Relaxed structures from a DFT study of the ligand transfer O* + SO2Cl2 → O-SO2Cl* + Cl*, which hands Cl to a top Cu atom (originally bonded to 1 O) on bare Cu2O(111)

They can include metastable forms and reference structures, such as a clean host or a free molecule. Learned potentials proposed many of the starting structures, and made any amorphous part.

A slab (Cl2Cu64O34S), relaxed in r2SCAN+rVV10 with the first 48 atoms held:
101
Lattice="11.9648 0 0 -5.9824 10.3618 0 0 0 27.5" pbc="T T F"
O 3.5 1.739 6
O 9.482 1.739 6
O 0.509 6.92 6
O 6.491 6.92 6
Cu -1.04 2.603 6.627
Cu 4.942 2.603 6.627
Cu -4.031 7.784 6.627
Cu 1.951 7.784 6.627
Cu 3.378 0.077 6.687
Cu 9.361 0.077 6.687
Cu 2.124 2.662 6.716
Cu 8.107 2.662 6.716
Cu 0.387 5.258 6.687
Cu 6.369 5.258 6.687
Cu -0.867 7.843 6.716
Cu 5.116 7.843 6.716
O 0.505 3.472 7.111
O 6.487 3.472 7.111
O -2.486 8.653 7.111
O 3.496 8.653 7.111
Cu -2.011 4.684 7.224
Cu 3.971 4.684 7.224
Cu -5.002 9.865 7.224
Cu 0.98 9.865 7.224
O -0.15 0.395 8.472
O 5.833 0.395 8.472
O -3.141 5.576 8.472
O 2.841 5.576 8.472
Cu 0.05 3.676 8.914
Cu 6.032 3.676 8.914
Cu -2.941 8.857 8.914
Cu 3.041 8.857 8.914
Cu 1.334 1.229 9.211
Cu 4.325 1.218 9.158
Cu 7.316 1.229 9.211
Cu 10.307 1.218 9.158
Cu -1.658 6.41 9.211
Cu 1.334 6.399 9.158
Cu 4.325 6.41 9.211
Cu 7.316 6.399 9.158
Cu 2.772 3.872 9.252
Cu 8.754 3.872 9.252
Cu -0.219 9.053 9.252
Cu 5.763 9.053 9.252
O 2.842 2.11 9.836
O 8.824 2.11 9.836
O -0.149 7.291 9.836
O 5.833 7.291 9.836
O -0.284 3.848 10.726
O 5.67 3.883 10.718
O -3.253 9.029 10.727
O 2.64 9.104 10.715
Cu 7.252 4.694 11.259
Cu 2.658 7.367 11.347
Cu 4.226 9.899 11.266
Cu -0.224 2.118 11.388
Cu 5.648 2.17 11.41
Cu -1.762 4.717 11.436
Cu 1.202 4.726 11.401
Cu 4.196 4.761 11.415
Cu -3.18 7.302 11.392
Cu -4.729 9.904 11.432
Cu -1.796 9.906 11.475
Cu 1.171 9.954 11.469
Cu 5.438 7.434 11.646
Cu 2.715 2.107 11.661
Cu 8.546 2.277 11.663
Cu -0.281 7.366 11.661
O 11.695 0.383 12.03
O 2.687 5.646 12.016
O 5.655 0.468 12.13
O 8.698 5.579 12.055
Cu 7.331 6.059 13.299
Cu 10.423 0.857 13.368
O 8.165 2.68 13.449
O 4.957 7.801 13.424
O 2.602 2.115 13.481
O -0.398 7.416 13.478
Cu -2.084 8.11 13.728
Cu 6.689 8.34 13.737
Cu 2.574 0.289 13.842
Cu 1.009 2.979 13.753
Cu 9.896 3.224 13.765
Cu -0.314 5.595 13.786
Cu 2.338 5.804 13.824
Cu 5.519 0.813 13.93
Cu 3.956 3.273 13.921
Cu 6.67 3.647 13.907
Cu 5.056 6.056 14.01
Cu 3.589 8.893 13.991
Cu 8.165 0.957 14.09
O -0.474 3.854 14.243
Cu 0.922 8.533 14.154
O -3.645 8.883 14.162
O 5.193 4.382 14.616
O 2.183 9.679 14.778
O 5.432 1.135 15.752
Cl 1.815 6.246 15.788
O 3.054 0.615 16.032
Cl -1.032 8.721 16.417
S 4.377 0.535 16.653

A slab (Cl2Cu64O34S), relaxed in r2SCAN+rVV10 with the first 48 atoms held:
101
Lattice="11.9648 0 0 -5.9824 10.3618 0 0 0 27.5" pbc="T T F"
O 3.5 1.739 6
O 9.482 1.739 6
O 0.509 6.92 6
O 6.491 6.92 6
Cu -1.04 2.603 6.627
Cu 4.942 2.603 6.627
Cu -4.031 7.784 6.627
Cu 1.951 7.784 6.627
Cu 3.378 0.077 6.687
Cu 9.361 0.077 6.687
Cu 2.124 2.662 6.716
Cu 8.107 2.662 6.716
Cu 0.387 5.258 6.687
Cu 6.369 5.258 6.687
Cu -0.867 7.843 6.716
Cu 5.116 7.843 6.716
O 0.505 3.472 7.111
O 6.487 3.472 7.111
O -2.486 8.653 7.111
O 3.496 8.653 7.111
Cu -2.011 4.684 7.224
Cu 3.971 4.684 7.224
Cu -5.002 9.865 7.224
Cu 0.98 9.865 7.224
O -0.15 0.395 8.472
O 5.833 0.395 8.472
O -3.141 5.576 8.472
O 2.841 5.576 8.472
Cu 0.05 3.676 8.914
Cu 6.032 3.676 8.914
Cu -2.941 8.857 8.914
Cu 3.041 8.857 8.914
Cu 1.334 1.229 9.211
Cu 4.325 1.218 9.158
Cu 7.316 1.229 9.211
Cu 10.307 1.218 9.158
Cu -1.658 6.41 9.211
Cu 1.334 6.399 9.158
Cu 4.325 6.41 9.211
Cu 7.316 6.399 9.158
Cu 2.772 3.872 9.252
Cu 8.754 3.872 9.252
Cu -0.219 9.053 9.252
Cu 5.763 9.053 9.252
O 2.842 2.11 9.836
O 8.824 2.11 9.836
O -0.149 7.291 9.836
O 5.833 7.291 9.836
O -0.288 3.846 10.725
O 5.669 3.88 10.718
O -3.253 9.029 10.729
O 2.646 9.099 10.718
Cu 7.252 4.69 11.258
Cu 2.662 7.361 11.348
Cu 4.232 9.896 11.269
Cu -0.228 2.117 11.387
Cu 5.651 2.167 11.412
Cu -1.766 4.717 11.435
Cu 1.199 4.722 11.403
Cu 4.196 4.757 11.419
Cu -3.188 7.299 11.389
Cu -4.723 9.907 11.437
Cu -1.798 9.908 11.476
Cu 1.175 9.95 11.463
Cu 5.436 7.431 11.646
Cu 2.726 2.105 11.661
Cu 8.546 2.278 11.662
Cu -0.273 7.36 11.663
O 11.7 0.384 12.033
O 2.685 5.64 12.019
O 5.66 0.462 12.128
O 8.695 5.579 12.057
Cu 7.33 6.039 13.306
Cu 10.429 0.844 13.375
O 4.962 7.79 13.426
O 2.613 2.119 13.482
O 8.17 2.667 13.451
O -0.395 7.401 13.48
Cu 1.02 2.986 13.748
Cu -2.076 8.108 13.717
Cu 6.693 8.331 13.732
Cu 2.582 0.29 13.844
Cu 9.899 3.21 13.769
Cu -0.327 5.579 13.776
Cu 2.34 5.825 13.827
Cu 5.529 0.804 13.929
Cu 3.968 3.278 13.923
Cu 6.676 3.633 13.917
Cu 5.064 6.046 14.02
Cu 3.592 8.878 13.997
Cu 8.172 0.944 14.092
O -3.639 8.879 14.142
O -0.471 3.842 14.248
Cu 0.923 8.511 14.174
O 5.206 4.375 14.632
O 2.186 9.667 14.783
O 5.432 1.12 15.752
Cl 1.851 6.298 15.793
O 3.052 0.594 16.002
Cl -1.036 8.712 16.429
S 4.369 0.521 16.642

A slab (Cl2Cu64O34S), relaxed in r2SCAN+rVV10 with the first 48 atoms held:
101
Lattice="11.9648 0 0 -5.9824 10.3618 0 0 0 27.5" pbc="T T F"
O 3.5 1.739 6
O 9.482 1.739 6
O 0.509 6.92 6
O 6.491 6.92 6
Cu -1.04 2.603 6.627
Cu 4.942 2.603 6.627
Cu -4.031 7.784 6.627
Cu 1.951 7.784 6.627
Cu 3.378 0.077 6.687
Cu 9.361 0.077 6.687
Cu 2.124 2.662 6.716
Cu 8.107 2.662 6.716
Cu 0.387 5.258 6.687
Cu 6.369 5.258 6.687
Cu -0.867 7.843 6.716
Cu 5.116 7.843 6.716
O 0.505 3.472 7.111
O 6.487 3.472 7.111
O -2.486 8.653 7.111
O 3.496 8.653 7.111
Cu -2.011 4.684 7.224
Cu 3.971 4.684 7.224
Cu -5.002 9.865 7.224
Cu 0.98 9.865 7.224
O -0.15 0.395 8.472
O 5.833 0.395 8.472
O -3.141 5.576 8.472
O 2.841 5.576 8.472
Cu 0.05 3.676 8.914
Cu 6.032 3.676 8.914
Cu -2.941 8.857 8.914
Cu 3.041 8.857 8.914
Cu 1.334 1.229 9.211
Cu 4.325 1.218 9.158
Cu 7.316 1.229 9.211
Cu 10.307 1.218 9.158
Cu -1.658 6.41 9.211
Cu 1.334 6.399 9.158
Cu 4.325 6.41 9.211
Cu 7.316 6.399 9.158
Cu 2.772 3.872 9.252
Cu 8.754 3.872 9.252
Cu -0.219 9.053 9.252
Cu 5.763 9.053 9.252
O 2.842 2.11 9.836
O 8.824 2.11 9.836
O -0.149 7.291 9.836
O 5.833 7.291 9.836
O -0.279 3.705 10.734
O 5.625 3.997 10.678
O -3.129 8.948 10.749
O 2.673 9.11 10.719
Cu 4.291 9.833 11.29
Cu -0.158 1.98 11.419
Cu -1.757 4.59 11.411
Cu 1.179 4.631 11.41
Cu 2.674 7.405 11.419
Cu -1.711 9.989 11.354
Cu 1.22 10.052 11.385
Cu 7.105 4.723 11.54
Cu 4.173 4.826 11.495
Cu -3.198 7.24 11.461
Cu -4.632 9.749 11.467
Cu 5.65 2.36 11.551
Cu 2.84 1.979 11.675
Cu 8.59 2.052 11.664
Cu -0.219 7.065 11.663
Cu 5.697 7.339 11.669
O 5.719 0.598 12.044
O 2.589 5.669 12.029
O 11.803 0.24 12.051
O 8.712 5.486 12.052
O 2.973 1.861 13.503
O 8.306 2.023 13.489
O -0.219 6.786 13.496
O 5.572 7.365 13.493
Cu -0.365 9.772 13.523
Cu 10.713 0.291 13.601
Cu 4.337 3.255 13.601
Cu 6.802 3.26 13.588
Cu 5.534 5.404 13.613
Cu 1.276 2.578 13.729
Cu 7.257 8.088 13.726
Cu 3.019 0.041 13.773
Cu 10.019 2.638 13.814
Cu -0.314 4.964 13.768
Cu 2.905 5.263 13.794
Cu 8.845 5.209 13.864
Cu -1.712 7.795 13.887
Cu 4.005 8.249 13.884
Cu 8.343 0.244 13.957
Cu 1.157 7.924 13.951
O -0.317 3.235 14.277
O -3.154 8.72 14.399
O 2.489 8.929 14.603
Cl 3.462 4.373 15.607
O 6.856 3.33 15.69
O 8.696 4.947 15.735
O 6.381 5.733 15.675
S 7.278 4.672 16.085
Cl 7.297 4.656 18.094

A slab (Cl2Cu64O34S), relaxed in r2SCAN+rVV10 with the first 48 atoms held:
101
Lattice="11.9648 0 0 -5.9824 10.3618 0 0 0 25" pbc="T T F"
O 3.5 1.739 6
O 9.482 1.739 6
O 0.509 6.92 6
O 6.491 6.92 6
Cu -1.04 2.603 6.627
Cu 4.942 2.603 6.627
Cu -4.031 7.784 6.627
Cu 1.951 7.784 6.627
Cu 3.378 0.077 6.687
Cu 9.361 0.077 6.687
Cu 2.124 2.662 6.716
Cu 8.107 2.662 6.716
Cu 0.387 5.258 6.687
Cu 6.369 5.258 6.687
Cu -0.867 7.843 6.716
Cu 5.116 7.843 6.716
O 0.505 3.472 7.111
O 6.487 3.472 7.111
O -2.486 8.653 7.111
O 3.496 8.653 7.111
Cu -2.011 4.684 7.224
Cu 3.971 4.684 7.224
Cu -5.002 9.865 7.224
Cu 0.98 9.865 7.224
O -0.15 0.395 8.472
O 5.833 0.395 8.472
O -3.141 5.576 8.472
O 2.841 5.576 8.472
Cu 0.05 3.676 8.914
Cu 6.032 3.676 8.914
Cu -2.941 8.857 8.914
Cu 3.041 8.857 8.914
Cu 1.334 1.229 9.211
Cu 4.325 1.218 9.158
Cu 7.316 1.229 9.211
Cu 10.307 1.218 9.158
Cu -1.658 6.41 9.211
Cu 1.334 6.399 9.158
Cu 4.325 6.41 9.211
Cu 7.316 6.399 9.158
Cu 2.772 3.872 9.252
Cu 8.754 3.872 9.252
Cu -0.219 9.053 9.252
Cu 5.763 9.053 9.252
O 2.842 2.11 9.836
O 8.824 2.11 9.836
O -0.149 7.291 9.836
O 5.833 7.291 9.836
O -0.287 3.848 10.726
O 5.67 3.884 10.718
O -3.255 9.032 10.727
O 2.639 9.101 10.715
Cu 7.255 4.691 11.258
Cu 2.658 7.364 11.348
Cu 4.225 9.896 11.268
Cu -0.227 2.118 11.386
Cu 5.648 2.171 11.407
Cu -1.765 4.719 11.434
Cu 1.2 4.725 11.4
Cu 4.197 4.761 11.417
Cu -3.181 7.305 11.39
Cu -4.732 9.907 11.428
Cu -1.797 9.909 11.474
Cu 1.17 9.951 11.467
Cu 5.432 7.433 11.646
Cu 2.715 2.11 11.661
Cu 8.548 2.285 11.663
Cu -0.281 7.367 11.661
O 11.692 0.384 12.03
O 2.686 5.643 12.017
O 5.656 0.47 12.127
O 8.697 5.584 12.055
Cu 7.324 6.058 13.295
Cu 10.42 0.866 13.364
O 8.162 2.687 13.448
O 4.951 7.8 13.425
O 2.6 2.123 13.481
O -0.398 7.418 13.478
Cu -2.086 8.11 13.719
Cu 6.684 8.338 13.733
Cu 2.575 0.296 13.838
Cu 1.004 2.982 13.754
Cu 9.891 3.23 13.768
Cu -0.313 5.598 13.792
Cu 2.337 5.801 13.826
Cu 5.516 0.807 13.928
Cu 3.954 3.279 13.928
Cu 6.667 3.652 13.913
Cu 5.052 6.055 14.015
Cu 3.586 8.898 13.989
Cu 8.162 0.964 14.088
Cu 0.92 8.54 14.149
O -3.648 8.887 14.143
O -0.478 3.858 14.246
O 5.191 4.384 14.626
O 2.18 9.685 14.775
O 5.425 1.13 15.75
Cl 1.815 6.243 15.789
O 3.048 0.608 16.024
Cl -1.042 8.718 16.415
S 4.37 0.528 16.649

A slab (Cl2Cu64O34S), relaxed in r2SCAN+rVV10 with the first 48 atoms held:
101
Lattice="11.9648 0 0 -5.9824 10.3618 0 0 0 25" pbc="T T F"
O 3.5 1.739 6
O 9.482 1.739 6
O 0.509 6.92 6
O 6.491 6.92 6
Cu -1.04 2.603 6.627
Cu 4.942 2.603 6.627
Cu -4.031 7.784 6.627
Cu 1.951 7.784 6.627
Cu 3.378 0.077 6.687
Cu 9.361 0.077 6.687
Cu 2.124 2.662 6.716
Cu 8.107 2.662 6.716
Cu 0.387 5.258 6.687
Cu 6.369 5.258 6.687
Cu -0.867 7.843 6.716
Cu 5.116 7.843 6.716
O 0.505 3.472 7.111
O 6.487 3.472 7.111
O -2.486 8.653 7.111
O 3.496 8.653 7.111
Cu -2.011 4.684 7.224
Cu 3.971 4.684 7.224
Cu -5.002 9.865 7.224
Cu 0.98 9.865 7.224
O -0.15 0.395 8.472
O 5.833 0.395 8.472
O -3.141 5.576 8.472
O 2.841 5.576 8.472
Cu 0.05 3.676 8.914
Cu 6.032 3.676 8.914
Cu -2.941 8.857 8.914
Cu 3.041 8.857 8.914
Cu 1.334 1.229 9.211
Cu 4.325 1.218 9.158
Cu 7.316 1.229 9.211
Cu 10.307 1.218 9.158
Cu -1.658 6.41 9.211
Cu 1.334 6.399 9.158
Cu 4.325 6.41 9.211
Cu 7.316 6.399 9.158
Cu 2.772 3.872 9.252
Cu 8.754 3.872 9.252
Cu -0.219 9.053 9.252
Cu 5.763 9.053 9.252
O 2.842 2.11 9.836
O 8.824 2.11 9.836
O -0.149 7.291 9.836
O 5.833 7.291 9.836
O -0.289 3.846 10.725
O 5.669 3.88 10.718
O -3.252 9.029 10.729
O 2.647 9.099 10.718
Cu 7.251 4.691 11.257
Cu 2.662 7.361 11.349
Cu 4.234 9.896 11.27
Cu -0.227 2.117 11.387
Cu 5.651 2.167 11.412
Cu -1.767 4.717 11.436
Cu 1.198 4.721 11.403
Cu 4.196 4.757 11.419
Cu -3.188 7.299 11.389
Cu -4.722 9.908 11.438
Cu -1.796 9.908 11.476
Cu 1.177 9.95 11.463
Cu 5.436 7.43 11.646
Cu 2.726 2.107 11.661
Cu 8.547 2.278 11.662
Cu -0.271 7.36 11.663
O 11.701 0.384 12.034
O 2.684 5.639 12.019
O 5.662 0.462 12.128
O 8.694 5.58 12.057
Cu 7.33 6.037 13.307
Cu 10.43 0.844 13.376
O 4.963 7.789 13.427
O 2.613 2.122 13.482
O 8.17 2.667 13.451
O -0.392 7.4 13.481
Cu 1.02 2.987 13.748
Cu -2.072 8.109 13.716
Cu 6.695 8.33 13.73
Cu 2.583 0.292 13.843
Cu 9.899 3.21 13.771
Cu -0.327 5.578 13.775
Cu 2.341 5.828 13.827
Cu 5.528 0.799 13.928
Cu 3.968 3.279 13.924
Cu 6.677 3.633 13.918
Cu 5.064 6.046 14.022
Cu 3.594 8.879 13.998
Cu 8.173 0.944 14.092
O -3.637 8.88 14.137
Cu 0.927 8.509 14.177
O -0.471 3.842 14.25
O 5.207 4.375 14.635
O 2.188 9.667 14.784
O 5.428 1.115 15.752
Cl 1.857 6.309 15.792
O 3.047 0.593 15.998
Cl -1.045 8.708 16.429
S 4.363 0.518 16.64

A slab (Cl2Cu64O34S), relaxed in r2SCAN+rVV10 with the first 48 atoms held:
101
Lattice="11.9648 0 0 -5.9824 10.3618 0 0 0 25" pbc="T T F"
O 3.5 1.739 6
O 9.482 1.739 6
O 0.509 6.92 6
O 6.491 6.92 6
Cu -1.04 2.603 6.627
Cu 4.942 2.603 6.627
Cu -4.031 7.784 6.627
Cu 1.951 7.784 6.627
Cu 3.378 0.077 6.687
Cu 9.361 0.077 6.687
Cu 2.124 2.662 6.716
Cu 8.107 2.662 6.716
Cu 0.387 5.258 6.687
Cu 6.369 5.258 6.687
Cu -0.867 7.843 6.716
Cu 5.116 7.843 6.716
O 0.505 3.472 7.111
O 6.487 3.472 7.111
O -2.486 8.653 7.111
O 3.496 8.653 7.111
Cu -2.011 4.684 7.224
Cu 3.971 4.684 7.224
Cu -5.002 9.865 7.224
Cu 0.98 9.865 7.224
O -0.15 0.395 8.472
O 5.833 0.395 8.472
O -3.141 5.576 8.472
O 2.841 5.576 8.472
Cu 0.05 3.676 8.914
Cu 6.032 3.676 8.914
Cu -2.941 8.857 8.914
Cu 3.041 8.857 8.914
Cu 1.334 1.229 9.211
Cu 4.325 1.218 9.158
Cu 7.316 1.229 9.211
Cu 10.307 1.218 9.158
Cu -1.658 6.41 9.211
Cu 1.334 6.399 9.158
Cu 4.325 6.41 9.211
Cu 7.316 6.399 9.158
Cu 2.772 3.872 9.252
Cu 8.754 3.872 9.252
Cu -0.219 9.053 9.252
Cu 5.763 9.053 9.252
O 2.842 2.11 9.836
O 8.824 2.11 9.836
O -0.149 7.291 9.836
O 5.833 7.291 9.836
O 5.651 3.743 10.748
O -0.245 3.835 10.746
O -3.157 8.972 10.744
O 2.667 9.19 10.703
Cu 1.27 4.766 11.285
Cu 4.285 9.923 11.269
Cu -0.178 2.1 11.38
Cu 7.13 4.63 11.422
Cu -1.766 4.654 11.419
Cu 4.223 4.75 11.384
Cu -3.22 7.239 11.396
Cu 2.691 7.476 11.412
Cu -4.648 9.846 11.422
Cu -1.694 9.863 11.473
Cu 1.18 9.978 11.488
Cu 5.665 2.067 11.583
Cu -0.119 7.106 11.647
Cu 5.554 7.513 11.626
Cu 2.794 1.978 11.672
Cu 8.639 2.249 11.672
O 2.741 5.717 11.942
O -0.167 0.371 12.016
O 8.656 5.494 12.014
O 5.691 0.359 12.32
Cu 10.596 0.723 13.433
O 5.345 7.741 13.434
O 2.746 1.857 13.516
O 8.394 2.56 13.48
O -0.078 6.906 13.466
Cu 2.366 4.802 13.566
Cu 2.795 0.048 13.731
Cu -1.713 7.762 13.657
Cu 7.1 8.187 13.656
Cu 5.281 5.953 13.791
Cu 1.233 8.173 13.767
Cu 4.06 3.088 13.907
Cu 6.857 3.506 13.929
Cu 8.692 5.625 13.865
Cu 3.849 8.704 13.862
Cu 8.324 0.78 14.041
Cu 1.201 2.716 14
Cu 10.088 3.056 13.974
Cu -0.089 5.143 13.96
O -3.212 8.661 14.113
Cu -0.583 10.052 14.171
O 5.293 4.296 14.405
O 2.331 9.396 14.51
O -0.274 3.49 14.649
Cl 6.107 1.485 15.344
O -0.862 8.797 15.767
Cl -2.964 5.834 15.928
S -1.831 8.631 16.869
O -2.869 9.619 16.957

A slab (Cl2Cu64O34S, net moment 2 μB), relaxed in r2SCAN+rVV10 with the first 48 atoms held:
101
Lattice="11.9648 0 0 -5.9824 10.3618 0 0 0 25" pbc="T T F"
O 3.5 1.739 6
O 9.482 1.739 6
O 0.509 6.92 6
O 6.491 6.92 6
Cu -1.04 2.603 6.627
Cu 4.942 2.603 6.627
Cu -4.031 7.784 6.627
Cu 1.951 7.784 6.627
Cu 3.378 0.077 6.687
Cu 9.361 0.077 6.687
Cu 2.124 2.662 6.716
Cu 8.107 2.662 6.716
Cu 0.387 5.258 6.687
Cu 6.369 5.258 6.687
Cu -0.867 7.843 6.716
Cu 5.116 7.843 6.716
O 0.505 3.472 7.111
O 6.487 3.472 7.111
O -2.486 8.653 7.111
O 3.496 8.653 7.111
Cu -2.011 4.684 7.224
Cu 3.971 4.684 7.224
Cu -5.002 9.865 7.224
Cu 0.98 9.865 7.224
O -0.15 0.395 8.472
O 5.833 0.395 8.472
O -3.141 5.576 8.472
O 2.841 5.576 8.472
Cu 0.05 3.676 8.914
Cu 6.032 3.676 8.914
Cu -2.941 8.857 8.914
Cu 3.041 8.857 8.914
Cu 1.334 1.229 9.211
Cu 4.325 1.218 9.158
Cu 7.316 1.229 9.211
Cu 10.307 1.218 9.158
Cu -1.658 6.41 9.211
Cu 1.334 6.399 9.158
Cu 4.325 6.41 9.211
Cu 7.316 6.399 9.158
Cu 2.772 3.872 9.252
Cu 8.754 3.872 9.252
Cu -0.219 9.053 9.252
Cu 5.763 9.053 9.252
O 2.842 2.11 9.836
O 8.824 2.11 9.836
O -0.149 7.291 9.836
O 5.833 7.291 9.836
O 5.655 3.769 10.746
O -0.257 3.856 10.745
O -3.127 8.95 10.748
O 2.661 9.171 10.71
Cu -0.181 2.108 11.347
Cu 1.266 4.788 11.268
Cu 4.264 9.908 11.303
Cu -1.777 4.666 11.431
Cu 4.214 4.764 11.374
Cu -3.205 7.218 11.417
Cu 2.697 7.46 11.429
Cu -4.626 9.826 11.408
Cu 7.134 4.624 11.469
Cu -1.685 9.864 11.495
Cu 1.179 9.972 11.505
Cu 5.669 2.093 11.572
Cu -0.068 7.121 11.649
Cu 5.598 7.482 11.637
Cu 2.68 1.98 11.662
Cu 8.615 2.25 11.658
O -0.161 0.361 11.95
O 2.742 5.703 11.988
O 8.654 5.485 12.08
O 5.695 0.395 12.324
Cu 10.755 0.813 13.457
O 2.514 1.862 13.501
O 8.386 2.533 13.465
O -0.011 6.956 13.472
O 5.448 7.675 13.456
Cu 2.197 4.797 13.569
Cu -1.63 7.843 13.629
Cu 7.192 8.169 13.636
Cu 2.749 0.072 13.719
Cu 5.331 5.873 13.729
Cu 3.877 3.046 13.818
Cu 1.31 8.214 13.779
Cu 3.969 8.69 13.84
Cu 6.738 3.306 13.861
Cu -3.121 5.688 13.916
Cu 8.436 0.754 14.001
Cu 1.006 2.742 14.061
Cu 10.033 3.078 14.052
Cu -0.172 5.22 14.055
O -3.14 8.696 14.118
O 5.193 4.181 14.23
Cu -0.537 10.143 14.174
O 2.462 9.391 14.511
O -0.385 3.591 14.797
Cl 6.192 1.526 15.43
O -0.794 8.883 15.771
Cl -2.849 5.955 15.979
S -1.753 8.673 16.874
O -2.839 9.609 16.958

A slab (Cl2Cu64O34S), relaxed in r2SCAN+rVV10 with the first 48 atoms held:
101
Lattice="11.9648 0 0 -5.9824 10.3618 0 0 0 25" pbc="T T F"
O 3.5 1.739 6
O 9.482 1.739 6
O 0.509 6.92 6
O 6.491 6.92 6
Cu -1.04 2.603 6.627
Cu 4.942 2.603 6.627
Cu -4.031 7.784 6.627
Cu 1.951 7.784 6.627
Cu 3.378 0.077 6.687
Cu 9.361 0.077 6.687
Cu 2.124 2.662 6.716
Cu 8.107 2.662 6.716
Cu 0.387 5.258 6.687
Cu 6.369 5.258 6.687
Cu -0.867 7.843 6.716
Cu 5.116 7.843 6.716
O 0.505 3.472 7.111
O 6.487 3.472 7.111
O -2.486 8.653 7.111
O 3.496 8.653 7.111
Cu -2.011 4.684 7.224
Cu 3.971 4.684 7.224
Cu -5.002 9.865 7.224
Cu 0.98 9.865 7.224
O -0.15 0.395 8.472
O 5.833 0.395 8.472
O -3.141 5.576 8.472
O 2.841 5.576 8.472
Cu 0.05 3.676 8.914
Cu 6.032 3.676 8.914
Cu -2.941 8.857 8.914
Cu 3.041 8.857 8.914
Cu 1.334 1.229 9.211
Cu 4.325 1.218 9.158
Cu 7.316 1.229 9.211
Cu 10.307 1.218 9.158
Cu -1.658 6.41 9.211
Cu 1.334 6.399 9.158
Cu 4.325 6.41 9.211
Cu 7.316 6.399 9.158
Cu 2.772 3.872 9.252
Cu 8.754 3.872 9.252
Cu -0.219 9.053 9.252
Cu 5.763 9.053 9.252
O 2.842 2.11 9.836
O 8.824 2.11 9.836
O -0.149 7.291 9.836
O 5.833 7.291 9.836
O -0.279 3.705 10.734
O 5.625 3.997 10.678
O -3.129 8.948 10.749
O 2.673 9.11 10.719
Cu 4.291 9.833 11.29
Cu -0.158 1.98 11.419
Cu -1.757 4.59 11.411
Cu 1.179 4.631 11.41
Cu 2.674 7.405 11.419
Cu -1.711 9.989 11.354
Cu 1.22 10.052 11.385
Cu 7.105 4.723 11.54
Cu 4.173 4.826 11.495
Cu -3.198 7.24 11.461
Cu -4.632 9.749 11.467
Cu 5.65 2.36 11.551
Cu 2.84 1.979 11.675
Cu 8.59 2.052 11.664
Cu -0.219 7.065 11.663
Cu 5.697 7.339 11.669
O 5.719 0.598 12.044
O 2.589 5.669 12.029
O 11.803 0.24 12.051
O 8.712 5.486 12.052
O 2.973 1.861 13.503
O 8.306 2.023 13.489
O -0.219 6.786 13.496
O 5.571 7.365 13.493
Cu -0.365 9.773 13.523
Cu 10.713 0.291 13.601
Cu 4.337 3.255 13.601
Cu 6.802 3.26 13.588
Cu 5.534 5.404 13.613
Cu 1.276 2.578 13.729
Cu 7.257 8.088 13.726
Cu 3.019 0.041 13.773
Cu 10.018 2.638 13.814
Cu -0.314 4.964 13.768
Cu 2.905 5.263 13.794
Cu 8.844 5.209 13.864
Cu -1.712 7.795 13.887
Cu 4.005 8.249 13.884
Cu 8.343 0.244 13.957
Cu 1.157 7.924 13.951
O -0.317 3.236 14.277
O -3.154 8.72 14.399
O 2.489 8.929 14.603
Cl 3.462 4.372 15.607
O 6.856 3.33 15.69
O 8.696 4.948 15.735
O 6.381 5.733 15.675
S 7.278 4.672 16.085
Cl 7.297 4.656 18.094
